Relaxed structures: Pb3Ir on amorphous HfO2

The learned potential PET-MAD made the oxide and the electrode by melting and quenching. DFT then relaxed the atoms toward forces of 0.1 eV/Å.

A periodic stack of oxide and electrode (Hf42Ir12O84Pb34), relaxed in r2SCAN:
172
Lattice="10.5 0 0 0 10.5 0 0 0 27.3295" pbc="T T T"
O 6.761 0.905 0.003
O 9.482 0.08 0.102
O 3.574 3.659 0.073
Hf 2.622 1.827 0.214
O 1.411 5.773 0.357
Hf 6.3 2.804 0.635
O 8.27 3.378 0.553
Hf 5.231 10.251 0.589
Hf 5.64 6.899 0.738
O 4.053 8.558 0.811
O 1.23 8.36 0.926
O 6.766 8.776 0.999
O 3.786 6.137 1.069
O 9.593 5.408 1.193
O 4.55 1.632 1.395
O 9.323 8.151 1.397
O 1.928 0.423 1.538
Hf 10.258 3.531 1.597
Hf 10.445 9.921 1.715
O 7.225 6.12 1.837
O 1.83 2.986 1.896
Hf 0.3 6.792 2.047
Hf 3.383 4.435 2.095
O 5.368 3.997 2.209
O 10.142 1.578 2.331
O 6.976 2.142 2.585
O 5.272 10.153 2.664
Hf 7.687 8.108 2.794
O 8.583 10.039 2.847
O 5.426 7.537 2.918
Hf 3.84 8.696 3.034
O 0.703 4.934 3.099
O 2.119 7.412 3.198
Hf 1.796 1.406 3.388
Hf 6.984 4.491 3.413
Hf 5.22 1.578 3.501
O 8.867 3.591 3.61
Hf 8.564 1.34 3.72
O 3.45 2.718 3.74
O 9.335 7.147 3.701
O 0.734 10.048 3.728
O 3.561 5.291 3.87
O 3.411 0.184 4.163
O 0.646 2.276 4.742
O 5.791 3.508 4.712
O 7.024 6.029 4.653
O 6.705 0.852 4.795
O 7.214 8.553 4.766
Hf 0.161 4.17 4.888
Hf 2.478 6.634 5.075
O 3.814 8.227 5.078
O 9.155 0.522 5.481
Hf 3.936 3.871 5.462
O 0.746 7.559 5.632
Hf 0.277 9.551 5.632
O 1.921 4.697 5.735
Hf 8.755 6.917 5.73
Hf 5.685 7.255 5.726
O 9.479 5.145 6.101
Hf 7.437 9.997 6.147
O 3.99 1.933 6.244
O 4.341 5.81 6.19
Hf 3.732 10.491 6.164
O 9.116 8.785 6.567
O 5.478 9.493 6.609
O 1.842 10.182 6.601
O 7.113 7.096 7.008
Pb 2.606 7.645 8.954
Pb 7.099 0.217 9.431
Pb 0.084 3.85 9.531
Pb 9.485 6.833 9.569
Pb 2.181 1.28 9.71
Pb 3.656 4.559 10.011
Pb 10.298 9.861 9.972
Pb 5.823 7.195 10.106
Pb 7.455 3.531 10.75
Ir 1.456 6.081 10.965
Pb 4.466 10.038 11.042
Ir 8.034 8.832 11.171
Ir 2.008 8.779 11.378
Ir 1.66 3.262 11.67
Ir 7.907 6.254 11.795
Ir 10.048 4.897 12.229
Ir 5.552 5.094 12.16
Pb 4.34 2.514 12.361
Pb 7.964 0.728 12.593
Pb 3.421 6.792 12.768
Pb 10.231 7.795 12.801
Pb 1.53 0.65 12.979
Ir 9.985 2.449 13.055
Pb 6.542 7.993 13.448
Pb 7.983 4.391 14.031
Pb 1.338 4.274 14.396
Pb 5.812 0.761 14.949
Ir 3.176 2.038 14.901
Pb 4.743 4.338 15.047
Pb 9.475 1.802 15.674
Pb 0.406 8.203 15.94
Ir 7.03 3.134 16.235
Pb 3.95 7.227 16.208
Pb 7.804 8.333 16.388
Pb 2.838 10.274 16.39
Ir 1.59 5.853 16.642
Ir 7.4 0.491 17.232
Pb 1.572 2.805 17.36
Pb 9.592 5.212 17.454
Pb 6.37 5.581 17.564
Pb 4.789 2.147 17.71
Pb 9.983 10.256 18.102
Pb 5.475 9.419 18.385
Pb 8.298 2.662 18.72
Pb 3.356 5.05 18.768
Pb 1.349 7.457 19.009
O 2.521 0.886 20.431
O 6.937 4.637 20.45
O 9.996 6.168 20.369
O 7.241 7.949 20.811
Hf 8.049 6.21 21.021
Hf 1.127 2.108 21.069
O 5.282 10.101 21.141
O 1.542 4.041 21.292
O 9.803 1.709 21.546
O 4.386 2.862 21.826
Hf 3.868 0.74 21.855
Hf 0.713 5.882 21.993
Hf 6.079 4.021 22.136
Hf 6.64 9.144 22.275
O 8.71 9.754 22.336
O 2.762 5.946 22.588
O 6.747 5.857 22.677
O 9.259 6.015 22.734
O 2.073 1.91 22.862
O 7.68 3.135 22.872
O 2.839 9.638 22.886
Hf 2.891 3.881 23.023
O 0.87 7.71 23.027
Hf 8.704 1.171 23.097
O 6.717 0.596 23.186
O 5.037 7.957 23.334
Hf 2.96 7.705 23.645
O 0.664 4.623 23.721
O 4.78 4.561 23.754
Hf 9.754 8.71 23.777
O 7.659 8.182 23.95
O 4.335 0.981 23.953
Hf 8.91 4.463 24.008
O 0.021 0.093 24.158
O 9.507 2.588 24.523
Hf 6.334 6.837 24.525
Hf 2.657 0.176 24.663
Hf 6.027 0.828 25.135
O 2.752 3.654 25.054
O 7.298 5.037 25.075
O 8.189 0.404 25.211
O 2.187 6.413 25.3
O 2.744 8.816 25.412
O 9.606 8.412 25.691
Hf 4.643 4.4 25.778
Hf 1.154 4.773 25.825
O 9.678 5.166 25.793
Hf 10.046 1.256 25.889
O 5.797 2.741 25.869
O 4.77 6.539 25.938
O 6.009 9.469 25.925
O 1.5 0.95 26.095
O 3.963 0.629 26.445
O 7.278 7.153 26.534
Hf 8.029 9.197 26.615
O 0.482 3.001 27.033
Hf 8.118 5.355 27.115
Hf 2.59 7.408 27.091
O 6.08 4.839 27.307

A periodic stack of oxide and electrode (Hf42Ir12O84Pb34), relaxed in r2SCAN:
172
Lattice="10.5 0 0 0 10.5 0 0 0 27.2092" pbc="T T T"
O 5.624 4.016 0.02
Hf 1.303 0.723 0.194
O 0.681 9.305 0.318
O 9.4 0.824 0.548
Hf 4.954 5.964 0.623
O 9.361 7.604 0.633
Hf 7.969 3.995 0.745
O 3.147 7.663 0.688
O 7.451 9.418 0.694
O 7.189 5.809 0.826
Hf 3.961 3.117 1.101
O 5.657 1.62 1.155
Hf 1.02 7.539 1.22
O 2.694 10.324 1.603
O 9.905 3.657 1.66
O 2.022 3.801 1.704
Hf 7.633 7.649 1.725
O 5.583 7.575 1.807
Hf 4.288 9.167 1.917
O 0.894 1.31 2.122
O 4.464 4.901 2.206
Hf 9.416 1.624 2.49
O 7.661 3.027 2.524
O 0.222 6.162 2.519
O 4.154 2.526 3.029
O 0.737 8.56 3
O 7.847 0.57 3.217
Hf 6.086 1.703 3.178
O 8.571 8.479 3.231
O 5.133 10.364 3.245
Hf 0.746 4.319 3.324
Hf 1.567 10.323 3.372
O 7.457 5.985 3.608
O 3.278 8.717 3.736
O 2.346 5.627 3.986
O 10.256 0.379 4.2
O 9.811 2.873 4.16
Hf 3.931 4.334 4.162
Hf 10.032 7.247 4.295
O 6.089 3.386 4.477
O 2.08 3.25 4.592
Hf 8.132 4.19 4.594
O 9.899 5.265 4.73
Hf 7.861 9.693 4.822
O 2.672 0.514 4.921
O 4.676 6.142 4.997
Hf 2.895 7.315 5.08
O 6.274 0.849 5.218
Hf 6.656 6.735 5.247
O 6.122 8.746 5.199
Hf 4.518 10.062 5.337
O 1.001 7.621 5.549
O 8.492 7.781 5.577
Hf 9.742 1.554 5.844
O 8.078 2.708 6.117
O 4.174 3.544 6.097
Hf 2.635 2.133 6.161
O 7.257 5.143 6.162
Hf 5.951 2.521 6.349
O 3.721 8.574 6.409
O 8.73 10.489 6.386
O 4.374 1.108 6.77
O 0.835 1.826 6.926
Pb 0.601 8.932 8.463
Pb 9.782 5.873 8.599
Pb 4.318 7.122 8.559
Pb 2.262 4.23 8.698
Pb 5.662 4.075 9.097
Pb 7.131 8.901 9.448
Ir 1.864 6.715 9.707
Pb 5.519 1.182 10.065
Pb 1.349 1.211 10.271
Pb 8.465 3.05 10.556
Ir 9.594 7.886 10.613
Ir 3.407 2.807 10.779
Pb 7.15 6.196 10.913
Pb 3.807 5.409 11.527
Pb 0.216 5.439 11.626
Pb 1.59 8.813 11.576
Pb 8.851 10.463 11.672
Pb 4.94 8.692 12.002
Pb 3.031 1.539 13.202
Ir 2.039 4.25 13.335
Pb 6.165 0.831 13.368
Ir 5.812 6.388 13.432
Pb 7.315 4.016 13.52
Pb 10.22 2.563 13.556
Pb 8.678 7.702 13.563
Pb 2.779 7.043 13.972
Pb 0.555 9.684 14.643
Ir 6.024 8.675 14.686
Ir 8.354 10.26 14.716
Pb 4.434 4.108 14.794
Pb 0.56 5.258 15.366
Ir 7.28 6.325 15.579
Ir 4.696 6.65 15.95
Ir 8.682 4.279 16.041
Ir 9.957 1.421 16.114
Pb 3.888 9.428 16.195
Pb 7.208 1.868 16.29
Pb 1.951 2.399 16.392
Ir 1.687 7.76 16.407
Pb 7.506 8.87 17.02
Pb 2.81 5.636 17.694
Pb 9.673 6.674 17.786
Pb 0.335 9.869 17.774
Pb 6.327 5.643 18.043
Pb 4.646 2.702 18.052
Pb 9.597 3.057 18.345
O 1.418 7.25 20.447
O 1.816 0.266 20.49
O 3.857 5.239 20.452
O 4.48 1.992 20.583
Hf 1.997 5.39 20.83
O 9.367 8.698 20.914
O 1.606 3.361 21.201
Hf 0.999 9.048 21.211
O 8.015 1.377 21.321
O 5.068 7.816 21.392
Hf 2.719 1.667 21.485
Hf 5.413 5.837 21.514
O 6.47 3.93 21.596
Hf 6.141 1.838 21.845
O 9.85 4.916 21.929
Hf 8.457 10.049 22.102
O 6.314 10.269 22.11
O 7.321 6.173 22.302
Hf 9.301 6.974 22.261
Hf 4.607 9.311 22.544
O 2.53 9.332 22.621
O 2.164 5.356 22.817
O 10.367 10.248 22.809
O 4.197 1.008 22.939
O 0.479 7.777 22.865
Hf 8.012 4.248 22.982
Hf 0.79 3.796 23.188
O 7.988 8.375 23.219
O 1.885 2.073 23.44
O 4.783 5.965 23.372
O 6.921 2.516 23.655
O 9.527 3.005 23.911
O 9.139 5.956 24.053
Hf 6.625 7.067 24.261
O 5.178 8.673 24.32
Hf 1.018 9.21 24.262
O 4.104 3.547 24.63
O 6.922 4.946 24.626
Hf 3.186 5.54 24.721
Hf 3.368 1.594 24.813
O 2.425 7.472 24.916
O 1.429 4.427 25.008
Hf 5.976 3.301 25.287
O 10.163 8.203 25.333
O 2.678 10.164 25.372
O 0.104 0.224 25.51
O 8.011 0.172 25.542
O 5.278 1.327 25.493
Hf 9.311 1.85 25.587
O 4.879 6.668 25.868
O 7.638 7.502 25.879
Hf 3.822 8.468 25.935
Hf 9.371 6.422 25.965
O 0.478 2.429 26.534
O 9.322 4.463 26.523
O 7.561 2.488 26.555
Hf 9.218 9.43 26.709
Hf 6.448 0.463 26.917
O 2.956 1.968 26.885
O 3.204 4.887 26.896
O 0.739 6.2 26.944
Hf 1.106 4.244 27.128
O 4.904 9.658 27.197

A periodic stack of oxide and electrode (Hf42Ir12O84Pb34), relaxed in r2SCAN:
172
Lattice="10.5 0 0 0 10.5 0 0 0 27.2802" pbc="T T T"
Hf 5.942 1.937 0.033
Hf 3.332 4.145 0.016
Hf 8.603 9.485 0.247
O 2.014 0.327 0.549
Hf 5.735 6.924 0.55
O 10.014 7.987 0.489
O 4.632 0.504 0.707
O 1.772 5.258 0.819
O 2.064 7.985 1.1
O 7.032 8.581 1.136
O 7.33 0.841 1.154
O 5.079 3.423 1.248
O 7.259 5.755 1.432
O 4.512 8.59 1.425
O 0.075 2.336 1.543
O 9.735 4.995 1.549
O 2.692 3.001 1.678
O 9.764 10.118 1.892
O 4.351 6.078 2.063
Hf 2.985 1.022 2.298
Hf 0.93 4.093 2.332
Hf 5.942 10.011 2.304
Hf 8.864 1.484 2.498
Hf 0.288 8.403 2.476
O 7.939 3.213 2.788
Hf 3.369 7.732 2.905
Hf 4.57 4.192 3.049
O 2.211 9.678 3.096
O 4.674 0.764 3.181
Hf 8.226 5.197 3.238
O 1.534 6.806 3.337
O 9.315 7.145 3.267
O 7.53 0.095 3.532
O 2.572 4.418 3.757
O 5.276 8.702 3.77
O 6.109 5.166 3.863
O 2.196 1.709 4.037
O 10.135 4.13 3.996
O 9.741 1.281 4.361
O 0.06 9.105 4.462
O 4.826 2.938 4.696
O 3.425 7.466 4.927
Hf 1.443 0.014 4.986
Hf 2.038 5.968 5.204
O 8.034 5.955 5.231
Hf 9.385 7.511 5.3
Hf 8.033 0.249 5.415
Hf 10.074 2.88 5.636
Hf 2.841 3.002 5.653
Hf 4.77 9.035 5.651
Hf 5.834 5.682 5.846
O 6.064 0.259 5.926
O 3.806 5.054 5.911
O 2.993 9.915 5.958
O 1.229 4.15 6.094
O 0.504 6.825 6.122
O 1.016 1.617 6.232
O 8.156 2.16 6.2
O 8.452 9.027 6.182
Hf 5.795 2.363 6.4
O 5.651 7.529 6.55
O 6.317 4.184 6.965
O 3.976 2.288 7.081
Pb 0.401 9.117 9.005
Pb 7.933 7.864 9.092
Pb 9.377 1.485 9.288
Pb 1.648 5.786 9.315
Pb 6.06 0.582 9.366
Pb 4.167 7.921 9.625
Pb 2.936 0.546 10.173
Pb 9.127 5.026 10.185
Pb 5.786 3.685 10.251
Ir 8.138 9.928 10.821
Ir 1.273 7.65 11.232
Pb 0.958 2.861 11.459
Pb 6.444 6.489 11.467
Ir 9.273 7.401 11.752
Pb 7.909 2.095 11.962
Pb 10.495 10.057 12.002
Ir 3.117 8.989 12.082
Pb 3.345 5.808 12.318
Pb 5.873 9.569 12.258
Ir 0.631 5.365 12.4
Pb 4.37 2.425 12.805
Ir 2.127 0.831 13.073
Pb 8.542 5.166 13.566
Ir 1.867 3.322 14.182
Pb 8.671 8.464 14.234
Ir 4.428 0.104 14.273
Pb 10.299 1.612 14.648
Pb 1.972 8.898 14.62
Pb 5.296 6.936 14.71
Pb 6.962 1.636 15.006
Pb 0.99 5.779 15.098
Ir 6.326 9.319 15.387
Pb 4.11 4.056 15.644
Ir 2.408 0.985 15.823
Ir 7.797 6.586 16.142
Ir 8.771 10.393 16.193
Pb 8.605 4.148 16.903
Pb 4.767 1.334 17.15
Pb 1.37 3.287 17.112
Pb 3.874 8.896 17.08
Pb 10.136 7.559 17.274
Pb 0.556 0.089 17.665
Pb 5.789 5.62 17.766
Pb 2.699 6.046 18.03
Pb 7.176 8.824 17.964
Pb 7.902 1.505 18.308
O 0.398 7.801 20.398
Hf 0.976 9.707 20.582
O 2.952 9.679 20.602
O 2.88 3.918 20.83
O 9.399 3.383 20.885
O 4.607 1.363 21.073
O 0.997 1.278 21.188
O 4.575 6.401 21.172
O 9.494 10.141 21.205
O 7.967 6.397 21.327
O 6.235 8.784 21.341
O 7.611 1.269 21.483
Hf 2.771 2.163 21.614
O 6.544 4.034 21.65
Hf 4.536 9.856 21.772
Hf 9.588 1.703 21.887
Hf 8.415 4.612 22.08
Hf 3.495 5.185 22.241
Hf 6.204 6.795 22.201
Hf 0.268 7.23 22.236
Hf 6.024 2.26 22.314
Hf 7.894 9.73 22.371
O 1.903 6.197 22.652
O 1.175 8.997 22.65
O 3.065 0.648 23.064
O 4.146 3.03 23.105
O 5.995 0.21 23.174
O 9.21 8.21 23.22
O 9.93 5.608 23.297
O 1.709 3.096 23.489
O 9.319 3.065 23.477
O 4.108 8.808 23.463
O 8.765 0.557 23.683
O 4.879 5.651 23.695
O 6.725 8.134 23.729
O 7.374 5.565 23.782
O 6.731 2.933 24.156
Hf 2.326 9.545 24.163
Hf 0.48 4.315 24.514
Hf 3.131 1.989 24.695
Hf 8.362 7.122 24.698
Hf 5.801 9.549 24.942
O 1.418 0.7 25.114
Hf 8.368 1.968 25.059
Hf 5.912 4.688 25.064
O 3.896 0.03 25.458
O 1.763 5.466 25.528
O 6.655 0.757 25.801
O 2.025 8.363 25.823
O 7.912 8.768 25.785
O 4.61 2.975 25.904
O 9.948 3.217 25.964
O 9.72 6.052 25.987
O 2.083 2.91 26.241
O 7.069 6.118 26.209
O 5.02 8.298 26.329
O 9.364 0.693 26.528
O 7.369 3.363 26.65
O 4.687 5.504 26.664
Hf 0.656 1.531 26.872
Hf 1.083 6.821 26.882
Hf 3.367 9.355 27.178
Hf 8.494 4.95 27.277
